Relaxed crystal structures

Rh2CdGe (P4/mmm), relaxed in r2SCAN:
{"group": "P4/mmm", "cell": {"a": 2.96, "c": 6.887}, "sites": [["Rh", "2g", 0, 0, 0.2914], ["Cd", "1c", 0.5, 0.5, 0], ["Ge", "1d", 0.5, 0.5, 0.5]]}

CsRh2Ge2 (I4/mmm), relaxed in r2SCAN:
{"group": "I4/mmm", "cell": {"a": 4.159, "c": 14.585}, "sites": [["Cs", "2a", 0, 0, 0], ["Rh", "4d", 0, 0.5, 0.25], ["Ge", "4e", 0, 0, 0.3331]]}

CsBaRh4Ge4 (P4/mmm), relaxed in r2SCAN:
{"group": "P4/mmm", "cell": {"a": 4.19, "c": 13.222}, "sites": [["Cs", "1a", 0, 0, 0], ["Ba", "1d", 0.5, 0.5, 0.5], ["Rh", "4i", 0, 0.5, 0.2753], ["Ge", "2h", 0.5, 0.5, 0.1833], ["Ge", "2g", 0, 0, 0.3665]]}

CsLaRh4Ge4 (P4/mmm), relaxed in r2SCAN:
{"group": "P4/mmm", "cell": {"a": 4.196, "c": 12.508}, "sites": [["Cs", "1a", 0, 0, 0], ["La", "1d", 0.5, 0.5, 0.5], ["Rh", "4i", 0, 0.5, 0.2923], ["Ge", "2h", 0.5, 0.5, 0.1926], ["Ge", "2g", 0, 0, 0.3904]]}

CsSrRh4Ge4 (P4/mmm), relaxed in r2SCAN:
{"group": "P4/mmm", "cell": {"a": 4.189, "c": 12.613}, "sites": [["Cs", "1a", 0, 0, 0], ["Sr", "1d", 0.5, 0.5, 0.5], ["Rh", "4i", 0, 0.5, 0.2896], ["Ge", "2h", 0.5, 0.5, 0.1924], ["Ge", "2g", 0, 0, 0.3868]]}

CsCaRh4Ge4 (P4/mmm), relaxed in r2SCAN:
{"group": "P4/mmm", "cell": {"a": 4.171, "c": 12.358}, "sites": [["Cs", "1a", 0, 0, 0], ["Ca", "1d", 0.5, 0.5, 0.5], ["Rh", "4i", 0, 0.5, 0.2968], ["Ge", "2h", 0.5, 0.5, 0.1966], ["Ge", "2g", 0, 0, 0.3961]]}

CsLaRh4Ge4 (P4/nmm), relaxed in r2SCAN:
{"group": "P4/nmm", "origin": 2, "cell": {"a": 4.181, "c": 25.154}, "sites": [["Cs", "2c", 0.25, 0.25, 0.1431], ["La", "2c", 0.25, 0.25, 0.6038], ["Rh", "2a", 0.75, 0.25, 0], ["Rh", "2b", 0.75, 0.25, 0.5], ["Rh", "4f", 0.75, 0.25, 0.2897], ["Ge", "2c", 0.25, 0.25, 0.9524], ["Ge", "2c", 0.25, 0.25, 0.7598], ["Ge", "2c", 0.25, 0.25, 0.3387], ["Ge", "2c", 0.25, 0.25, 0.448]]}

CsLaRh4Ge4 (P4/nmm), relaxed in r2SCAN:
{"group": "P4/nmm", "origin": 2, "cell": {"a": 4.231, "c": 24.62}, "sites": [["Cs", "2c", 0.25, 0.25, 0.1449], ["La", "2c", 0.25, 0.25, 0.6013], ["Rh", "2a", 0.75, 0.25, 0], ["Ge", "2b", 0.75, 0.25, 0.5], ["Rh", "4f", 0.75, 0.25, 0.2922], ["Ge", "2c", 0.25, 0.25, 0.9525], ["Ge", "2c", 0.25, 0.25, 0.7557], ["Ge", "2c", 0.25, 0.25, 0.3443], ["Rh", "2c", 0.25, 0.25, 0.4464]]}

CsBaRh4Ge4 (P4/nmm), relaxed in r2SCAN:
{"group": "P4/nmm", "origin": 2, "cell": {"a": 4.172, "c": 26.745}, "sites": [["Cs", "2c", 0.25, 0.25, 0.1355], ["Ba", "2c", 0.25, 0.25, 0.6147], ["Rh", "2a", 0.75, 0.25, 0], ["Rh", "2b", 0.75, 0.25, 0.5], ["Rh", "4f", 0.75, 0.25, 0.2731], ["Ge", "2c", 0.25, 0.25, 0.955], ["Ge", "2c", 0.25, 0.25, 0.7733], ["Ge", "2c", 0.25, 0.25, 0.3189], ["Ge", "2c", 0.25, 0.25, 0.4537]]}

CsBaRh4Ge4 (Cmmm), relaxed in r2SCAN:
{"group": "Cmmm", "cell": {"a": 5.889, "b": 13.127, "c": 5.888}, "sites": [["Cs", "2a", 0, 0, 0], ["Ba", "2c", 0.5, 0, 0.5], ["Rh", "8m", 0.25, 0.25, 0.2504], ["Ge", "4i", 0, 0.3443, 0], ["Ge", "4j", 0, 0.1557, 0.5]]}
